Relaxed crystal structures

Sc2RhIn (P4/mmm), relaxed in r2SCAN:
{"group": "P4/mmm", "cell": {"a": 3.208, "c": 7.611}, "sites": [["Sc", "2g", 0, 0, 0.2118], ["Rh", "1c", 0.5, 0.5, 0], ["In", "1d", 0.5, 0.5, 0.5]]}
